Relaxed structures from a DFT study of Al on Ge's site at the 30° Shockley partial in Ge (Fd-3m)

They can include metastable forms and reference structures, such as a clean host or a free molecule. Learned potentials proposed many of the starting structures, and made any amorphous part.

The defect in the dipole's cell (AlGe575, charge +1), relaxed in r2SCAN:
576
Lattice="21.4749 -19.7064 0.976 20.3655 19.7064 -0.8394 0 0 16.0607" pbc="T T T"
Ge 12.512 9.423 -0.338
Ge 28.771 10.255 -0.281
Ge 17.222 6.146 -0.163
Ge 26.496 6.961 -0.188
Ge 19.521 9.42 -0.151
Ge 26.471 9.413 -0.2
Ge 14.851 10.236 -0.217
Ge 14.872 12.707 -0.195
Ge 21.945 2.861 -0.052
Ge 17.279 3.685 -0.093
Ge 24.249 3.684 -0.078
Ge 24.189 6.14 -0.136
Ge 19.544 6.959 -0.135
Ge 21.842 10.234 -0.148
Ge 21.847 12.696 -0.119
Ge 17.209 13.524 -0.131
Ge 24.163 13.514 -0.147
Ge 24.201 15.973 -0.077
Ge 17.267 15.991 -0.05
Ge 19.608 16.812 -0.03
Ge 19.748 -0.415 0.087
Ge 15.199 0.405 0.073
Ge 22.048 0.403 0.065
Ge 12.933 -0.427 0.154
Ge 12.969 -2.899 0.286
Ge 26.896 -2.867 0.27
Ge 29.321 -6.965 0.426
Ge 10.746 -6.3 0.46
Ge 31.646 -6.109 0.526
Ge 10.738 -3.892 0.458
Ge 31.672 -3.625 0.465
Ge 8.408 -7.02 0.582
Ge 6.137 -2.893 0.7
Ge 34.015 -2.826 0.82
Ge 6.202 -0.408 0.876
Ge 3.945 0.43 0.975
Ge 41.281 -0.421 1.108
Ge 38.99 0.412 1.175
Ge 4.231 2.888 1.205
Al 34.249 -0.398 1.33
Ge 6.6 3.688 1.281
Ge 6.648 6.155 1.37
Ge 34.563 3.744 1.5
Ge 34.583 6.188 1.544
Ge 8.996 6.939 1.581
Ge 11.345 10.269 1.641
Ge 32.252 2.964 1.743
Ge 13.71 6.138 1.746
Ge 29.961 7.01 1.676
Ge 29.942 9.449 1.695
Ge 9.598 -0.651 1.794
Ge 11.434 2.811 1.754
Ge 13.754 3.671 1.833
Ge 27.669 6.152 1.807
Ge 16.039 6.958 1.828
Ge 16.026 9.423 1.805
Ge 25.312 10.227 1.817
Ge 25.31 12.679 1.842
Ge 18.459 2.864 1.939
Ge 25.423 2.864 1.93
Ge 20.773 3.68 1.944
Ge 27.718 3.696 1.866
Ge 20.712 6.139 1.883
Ge 23.026 6.954 1.872
Ge 23 9.412 1.856
Ge 18.353 10.239 1.851
Ge 18.367 12.704 1.88
Ge 20.693 13.52 1.896
Ge 30.078 -0.378 2.046
Ge 25.559 0.406 2.023
Ge 20.745 15.981 1.972
Ge 23.068 16.808 1.952
Ge 16.287 -0.418 2.134
Ge 23.257 -0.417 2.061
Ge 11.748 0.385 2.135
Ge 18.588 0.407 2.092
Ge 18.759 -16.818 2.197
Ge 21.08 -15.988 2.172
Ge 21.071 -3.689 2.208
Ge 16.423 -2.876 2.225
Ge 23.385 -2.874 2.213
Ge 21.14 -13.526 2.252
Ge 16.522 -12.691 2.309
Ge 23.465 -12.71 2.265
Ge 16.525 -10.238 2.335
Ge 23.483 -10.246 2.298
Ge 18.837 -9.421 2.294
Ge 25.811 -9.435 2.344
Ge 18.815 -6.964 2.28
Ge 25.8 -6.97 2.324
Ge 14.172 -6.164 2.347
Ge 21.129 -6.148 2.268
Ge 14.128 -3.708 2.292
Ge 28.093 -3.683 2.32
Ge 28.127 -6.15 2.405
Ge 9.579 -3.007 2.433
Ge 30.407 -2.813 2.387
Ge 32.243 0.604 2.384
Ge 30.492 -10.282 2.511
Ge 11.896 -9.46 2.457
Ge 11.88 -7.02 2.479
Ge 32.839 -6.951 2.568
Ge 7.252 -6.216 2.609
Ge 7.274 -3.776 2.654
Ge 35.186 -6.158 2.778
Ge 35.211 -3.689 2.824
Ge 7.576 0.377 2.802
Ge 37.582 -2.882 2.935
Ge 2.827 -0.425 2.973
Ge 0.541 0.417 3.035
Ge 37.871 -0.421 3.188
Ge 35.613 0.422 3.258
Ge 7.799 2.824 3.271
Ge 35.707 2.885 3.471
Ge 10.175 6.08 3.625
Ge 33.431 7.009 3.568
Ge 10.171 3.584 3.687
Ge 31.105 3.889 3.701
Ge 31.092 6.294 3.7
Ge 12.509 6.938 3.726
Ge 12.512 9.423 3.678
Ge 28.788 10.237 3.733
Ge 26.507 6.966 3.823
Ge 26.477 9.419 3.814
Ge 14.849 10.239 3.8
Ge 14.866 12.713 3.822
Ge 14.949 2.855 3.885
Ge 28.876 2.886 3.872
Ge 17.272 3.678 3.925
Ge 24.257 3.681 3.935
Ge 17.216 6.14 3.853
Ge 24.2 6.139 3.877
Ge 19.539 6.956 3.881
Ge 19.521 9.419 3.861
Ge 21.841 10.235 3.865
Ge 21.854 12.697 3.893
Ge 17.204 13.523 3.89
Ge 24.173 13.514 3.865
Ge 24.221 15.976 3.931
Ge 28.889 0.414 4.019
Ge 21.952 2.862 3.961
Ge 17.254 15.988 3.968
Ge 19.594 16.809 3.991
Ge 19.797 -0.413 4.088
Ge 26.629 -0.418 4.094
Ge 15.075 0.402 4.122
Ge 22.097 0.405 4.067
Ge 22.217 -16.816 4.175
Ge 17.633 -15.971 4.227
Ge 24.555 -15.987 4.194
Ge 17.596 -3.693 4.232
Ge 24.563 -3.697 4.246
Ge 19.9 -2.871 4.205
Ge 12.766 -0.453 4.232
Ge 17.676 -13.516 4.299
Ge 24.621 -13.525 4.277
Ge 19.989 -12.698 4.267
Ge 26.96 -12.715 4.342
Ge 19.997 -10.239 4.299
Ge 22.316 -9.426 4.301
Ge 15.346 -6.97 4.342
Ge 22.295 -6.966 4.286
Ge 24.616 -6.156 4.315
Ge 17.652 -6.15 4.288
Ge 12.97 -2.901 4.308
Ge 26.878 -2.867 4.286
Ge 13.068 -10.265 4.433
Ge 26.988 -10.244 4.367
Ge 15.367 -9.422 4.351
Ge 29.336 -6.948 4.438
Ge 29.326 -9.432 4.489
Ge 10.698 -6.171 4.483
Ge 31.672 -6.089 4.534
Ge 10.68 -3.708 4.49
Ge 31.685 -3.592 4.465
Ge 8.404 -7.02 4.599
Ge 6.18 -2.924 4.705
Ge 6.398 -0.457 4.821
Ge 34.076 -2.84 4.85
Ge 4.096 0.409 4.938
Ge 32.296 0.642 4.932
Ge 34.45 -0.403 5.248
Ge 41.231 -0.426 5.171
Ge 38.946 0.415 5.245
Ge 4.253 2.878 5.208
Ge 6.614 3.68 5.276
Ge 6.657 6.15 5.373
Ge 34.584 3.784 5.482
Ge 32.29 2.991 5.612
Ge 34.59 6.217 5.557
Ge 9.002 6.939 5.591
Ge 29.953 7.02 5.745
Ge 29.941 9.457 5.74
Ge 11.344 10.273 5.655
Ge 11.402 2.793 5.784
Ge 13.699 6.125 5.766
Ge 27.661 6.158 5.831
Ge 16.031 6.949 5.844
Ge 16.023 9.416 5.817
Ge 25.311 10.223 5.832
Ge 30.262 -0.365 5.941
Ge 13.736 3.652 5.853
Ge 27.709 3.703 5.873
Ge 20.714 6.14 5.894
Ge 23.028 6.954 5.882
Ge 22.999 9.41 5.869
Ge 18.353 10.233 5.865
Ge 18.372 12.697 5.891
Ge 25.305 12.675 5.862
Ge 20.699 13.516 5.907
Ge 18.464 2.864 5.95
Ge 25.416 2.867 5.955
Ge 20.776 3.681 5.956
Ge 20.755 15.978 5.979
Ge 23.08 16.808 5.957
Ge 16.326 -0.419 6.1
Ge 23.22 -0.419 6.115
Ge 18.617 0.408 6.074
Ge 25.508 0.409 6.095
Ge 18.753 -16.816 6.221
Ge 21.075 -15.984 6.195
Ge 21.068 -3.69 6.227
Ge 16.427 -2.876 6.231
Ge 23.38 -2.874 6.233
Ge 21.135 -13.523 6.27
Ge 16.531 -12.681 6.318
Ge 23.461 -12.702 6.284
Ge 16.528 -10.231 6.35
Ge 23.484 -10.239 6.313
Ge 18.839 -9.417 6.311
Ge 18.813 -6.961 6.3
Ge 25.808 -6.96 6.337
Ge 21.126 -6.148 6.287
Ge 14.134 -3.711 6.312
Ge 28.105 -3.664 6.33
Ge 11.574 0.358 6.257
Ge 11.896 -9.463 6.445
Ge 25.815 -9.427 6.362
Ge 11.884 -7.025 6.442
Ge 14.178 -6.167 6.354
Ge 28.14 -6.136 6.415
Ge 30.437 -2.803 6.396
Ge 30.494 -10.281 6.525
Ge 32.835 -6.946 6.586
Ge 7.245 -6.222 6.63
Ge 9.546 -2.997 6.581
Ge 7.25 -3.785 6.702
Ge 35.179 -6.155 6.799
Ge 35.215 -3.681 6.884
Ge 2.903 -0.424 6.932
Ge 7.39 0.415 6.924
Ge 37.576 -2.882 6.963
Ge 0.617 0.418 7.006
Ge 37.736 -0.412 7.234
Ge 9.527 -0.645 7.256
Ge 7.763 2.847 7.304
Ge 35.427 0.446 7.353
Ge 35.652 2.914 7.479
Ge 10.166 6.085 7.644
Ge 33.432 7.016 7.586
Ge 10.152 3.591 7.709
Ge 31.16 3.704 7.698
Ge 31.137 6.166 7.705
Ge 12.504 6.939 7.742
Ge 12.512 9.423 7.691
Ge 26.494 6.962 7.843
Ge 26.47 9.414 7.831
Ge 14.851 10.236 7.811
Ge 28.77 10.256 7.752
Ge 14.874 12.708 7.832
Ge 14.963 2.854 7.896
Ge 28.872 2.893 7.879
Ge 17.28 3.684 7.936
Ge 17.223 6.143 7.866
Ge 24.188 6.141 7.895
Ge 19.544 6.958 7.895
Ge 19.522 9.42 7.878
Ge 21.842 10.233 7.881
Ge 21.848 12.695 7.911
Ge 17.213 13.518 7.898
Ge 24.164 13.513 7.882
Ge 29.072 0.443 7.961
Ge 21.944 2.862 7.979
Ge 24.248 3.685 7.953
Ge 17.274 15.982 7.978
Ge 24.201 15.972 7.952
Ge 19.614 16.809 8
Ge 19.745 -0.415 8.12
Ge 26.765 -0.412 8.068
Ge 15.199 0.405 8.104
Ge 22.044 0.404 8.1
Ge 22.235 -16.815 8.183
Ge 17.61 -15.984 8.247
Ge 24.571 -15.988 8.198
Ge 17.587 -3.69 8.25
Ge 19.892 -2.871 8.223
Ge 12.933 -0.427 8.184
Ge 17.662 -13.522 8.315
Ge 24.628 -13.526 8.285
Ge 19.98 -12.704 8.285
Ge 19.996 -10.242 8.314
Ge 22.317 -9.426 8.317
Ge 22.302 -6.964 8.3
Ge 24.625 -6.151 8.328
Ge 17.641 -6.147 8.306
Ge 24.571 -3.689 8.259
Ge 12.969 -2.899 8.316
Ge 26.894 -2.866 8.299
Ge 26.968 -12.722 8.351
Ge 26.99 -10.25 8.38
Ge 15.361 -9.426 8.368
Ge 15.334 -6.974 8.361
Ge 13.05 -10.243 8.451
Ge 29.326 -9.434 8.503
Ge 29.33 -6.949 8.455
Ge 10.745 -6.3 8.49
Ge 10.738 -3.893 8.488
Ge 31.666 -3.595 8.492
Ge 8.407 -7.019 8.614
Ge 31.664 -6.092 8.555
Ge 6.137 -2.894 8.729
Ge 34.039 -2.834 8.897
Ge 6.205 -0.409 8.905
Ge 3.949 0.431 9.004
Ge 41.295 -0.424 9.135
Ge 39.01 0.416 9.196
Ge 4.232 2.888 9.235
Ge 6.6 3.689 9.311
Ge 34.26 -0.387 9.369
Ge 6.649 6.156 9.399
Ge 34.565 3.768 9.53
Ge 34.584 6.208 9.575
Ge 8.997 6.94 9.611
Ge 29.959 7.013 9.709
Ge 29.942 9.452 9.728
Ge 11.346 10.269 9.67
Ge 9.598 -0.651 9.824
Ge 11.433 2.811 9.784
Ge 32.26 2.998 9.755
Ge 13.71 6.137 9.776
Ge 27.667 6.154 9.839
Ge 16.027 9.419 9.831
Ge 25.311 10.228 9.848
Ge 13.754 3.671 9.863
Ge 27.717 3.699 9.897
Ge 20.711 6.14 9.913
Ge 16.04 6.955 9.855
Ge 23.025 6.955 9.903
Ge 22.999 9.412 9.887
Ge 18.354 10.237 9.881
Ge 18.369 12.702 9.912
Ge 25.31 12.68 9.872
Ge 20.695 13.518 9.926
Ge 18.458 2.864 9.969
Ge 25.422 2.866 9.961
Ge 20.772 3.681 9.975
Ge 20.748 15.979 10.004
Ge 23.07 16.806 9.982
Ge 23.257 -0.416 10.095
Ge 30.095 -0.396 10.056
Ge 18.586 0.408 10.124
Ge 25.558 0.408 10.058
Ge 18.764 -16.816 10.227
Ge 21.084 -15.986 10.202
Ge 21.072 -3.688 10.239
Ge 23.385 -2.873 10.245
Ge 16.285 -0.417 10.165
Ge 11.748 0.385 10.165
Ge 21.14 -13.525 10.281
Ge 16.526 -12.688 10.339
Ge 23.466 -12.708 10.295
Ge 23.484 -10.245 10.328
Ge 18.838 -9.419 10.324
Ge 18.815 -6.962 10.31
Ge 21.129 -6.147 10.299
Ge 14.128 -3.707 10.322
Ge 16.422 -2.874 10.256
Ge 16.526 -10.235 10.365
Ge 25.813 -9.433 10.375
Ge 25.802 -6.968 10.353
Ge 14.172 -6.163 10.378
Ge 28.131 -6.148 10.436
Ge 28.089 -3.682 10.351
Ge 30.41 -2.824 10.43
Ge 32.246 0.64 10.394
Ge 30.493 -10.28 10.541
Ge 11.895 -9.457 10.489
Ge 11.88 -7.018 10.51
Ge 9.579 -3.007 10.463
Ge 32.841 -6.951 10.599
Ge 7.252 -6.215 10.64
Ge 7.273 -3.776 10.684
Ge 35.19 -6.166 10.806
Ge 7.577 0.377 10.832
Ge 35.235 -3.697 10.891
Ge 37.603 -2.895 10.969
Ge 2.834 -0.427 11.002
Ge 0.552 0.417 11.063
Ge 37.896 -0.436 11.196
Ge 35.634 0.395 11.287
Ge 7.799 2.824 11.301
Ge 35.698 2.881 11.484
Ge 33.431 7.013 11.602
Ge 10.171 3.584 11.717
Ge 31.108 3.88 11.735
Ge 10.175 6.079 11.655
Ge 31.094 6.288 11.728
Ge 12.512 9.421 11.708
Ge 12.509 6.937 11.756
Ge 26.476 9.42 11.845
Ge 14.851 10.231 11.825
Ge 28.788 10.239 11.766
Ge 14.871 12.7 11.849
Ge 14.948 2.856 11.915
Ge 28.876 2.887 11.903
Ge 17.215 6.142 11.883
Ge 24.199 6.141 11.908
Ge 19.538 6.957 11.912
Ge 26.507 6.967 11.855
Ge 19.52 9.42 11.893
Ge 21.841 10.236 11.897
Ge 21.854 12.698 11.925
Ge 17.206 13.518 11.921
Ge 24.173 13.515 11.896
Ge 28.92 0.415 12.044
Ge 21.952 2.864 11.992
Ge 17.272 3.679 11.955
Ge 24.257 3.683 11.967
Ge 17.259 15.982 12.011
Ge 24.222 15.976 11.963
Ge 19.598 16.807 12.023
Ge 19.796 -0.412 12.12
Ge 26.65 -0.416 12.117
Ge 22.095 0.406 12.098
Ge 22.221 -16.816 12.205
Ge 24.558 -15.986 12.225
Ge 19.9 -2.87 12.236
Ge 15.074 0.403 12.153
Ge 17.633 -15.983 12.257
Ge 17.672 -13.523 12.329
Ge 24.622 -13.524 12.307
Ge 19.987 -12.703 12.297
Ge 19.996 -10.242 12.328
Ge 22.316 -9.428 12.331
Ge 22.296 -6.967 12.316
Ge 24.618 -6.156 12.345
Ge 17.653 -6.149 12.319
Ge 17.596 -3.693 12.263
Ge 24.565 -3.696 12.276
Ge 12.97 -2.901 12.339
Ge 26.881 -2.867 12.319
Ge 12.765 -0.452 12.263
Ge 26.961 -12.715 12.372
Ge 26.989 -10.244 12.397
Ge 15.368 -9.422 12.382
Ge 15.346 -6.969 12.372
Ge 13.067 -10.261 12.464
Ge 29.327 -9.433 12.519
Ge 29.337 -6.949 12.47
Ge 10.698 -6.17 12.515
Ge 10.68 -3.707 12.521
Ge 31.693 -3.599 12.504
Ge 8.404 -7.019 12.631
Ge 31.675 -6.095 12.568
Ge 6.181 -2.923 12.736
Ge 34.085 -2.854 12.901
Ge 6.399 -0.457 12.853
Ge 4.096 0.409 12.97
Ge 32.332 0.626 12.965
Ge 41.234 -0.427 13.191
Ge 4.254 2.877 13.239
Ge 34.485 -0.422 13.278
Ge 38.952 0.412 13.269
Ge 6.614 3.679 13.306
Ge 6.657 6.149 13.404
Ge 34.591 3.775 13.515
Ge 32.298 2.98 13.644
Ge 34.592 6.212 13.583
Ge 9.002 6.936 13.621
Ge 11.343 10.267 13.686
Ge 11.402 2.794 13.815
Ge 13.699 6.126 13.797
Ge 29.957 7.014 13.776
Ge 16.023 9.418 13.849
Ge 29.942 9.453 13.769
Ge 13.736 3.653 13.884
Ge 27.712 3.702 13.907
Ge 20.714 6.14 13.925
Ge 27.663 6.157 13.86
Ge 16.031 6.95 13.875
Ge 23.028 6.955 13.913
Ge 22.999 9.411 13.9
Ge 18.353 10.234 13.897
Ge 25.31 10.224 13.863
Ge 18.372 12.698 13.926
Ge 25.304 12.675 13.894
Ge 20.698 13.517 13.939
Ge 30.282 -0.376 13.973
Ge 18.464 2.865 13.981
Ge 25.418 2.866 13.984
Ge 20.776 3.682 13.987
Ge 20.755 15.979 14.013
Ge 23.08 16.809 13.989
Ge 16.325 -0.419 14.13
Ge 23.228 -0.418 14.141
Ge 18.616 0.409 14.105
Ge 25.52 0.409 14.119
Ge 21.077 -15.984 14.224
Ge 18.755 -16.818 14.254
Ge 21.136 -13.524 14.3
Ge 16.532 -12.685 14.349
Ge 23.461 -12.703 14.314
Ge 23.484 -10.24 14.343
Ge 18.84 -9.419 14.341
Ge 18.814 -6.962 14.33
Ge 21.127 -6.149 14.317
Ge 14.134 -3.711 14.343
Ge 21.069 -3.69 14.257
Ge 16.427 -2.876 14.262
Ge 23.381 -2.874 14.263
Ge 11.573 0.359 14.287
Ge 16.528 -10.233 14.38
Ge 25.814 -9.428 14.392
Ge 25.808 -6.961 14.367
Ge 14.178 -6.167 14.385
Ge 28.14 -6.139 14.447
Ge 28.108 -3.666 14.361
Ge 30.444 -2.817 14.437
Ge 11.897 -9.463 14.477
Ge 11.885 -7.025 14.473
Ge 30.493 -10.285 14.555
Ge 32.833 -6.954 14.622
Ge 9.546 -2.996 14.612
Ge 7.244 -6.22 14.661
Ge 7.251 -3.783 14.734
Ge 35.183 -6.179 14.82
Ge 35.212 -3.721 14.93
Ge 37.565 -2.883 14.994
Ge 2.897 -0.423 14.963
Ge 0.608 0.416 15.038
Ge 7.39 0.416 14.956
Ge 37.737 -0.407 15.247
Ge 9.528 -0.644 15.287
Ge 7.763 2.848 15.336
Ge 35.442 0.436 15.39
Ge 35.669 2.9 15.5
Ge 33.436 7.008 15.617
Ge 10.153 3.592 15.74
Ge 31.17 3.691 15.742
Ge 10.166 6.085 15.675
Ge 31.143 6.156 15.734
Ge 12.504 6.939 15.773
Ge 14.963 2.855 15.927
Ge 28.876 2.89 15.909
Ge 29.081 0.442 15.995
Ge 26.772 -0.413 16.095
Ge 22.233 -16.817 16.213
Ge 24.568 -15.991 16.229
Ge 17.612 -15.977 16.276
Ge 17.666 -13.519 16.347
Ge 24.626 -13.529 16.316
Ge 19.983 -12.701 16.315
Ge 19.998 -10.241 16.345
Ge 22.318 -9.425 16.348
Ge 22.303 -6.964 16.331
Ge 17.641 -6.149 16.336
Ge 17.587 -3.691 16.28
Ge 24.573 -3.688 16.288
Ge 19.892 -2.872 16.252
Ge 26.965 -12.727 16.382
Ge 26.985 -10.256 16.41
Ge 15.362 -9.429 16.398
Ge 15.334 -6.976 16.391
Ge 24.625 -6.15 16.359
Ge 13.051 -10.249 16.481
Ge 29.319 -9.445 16.533
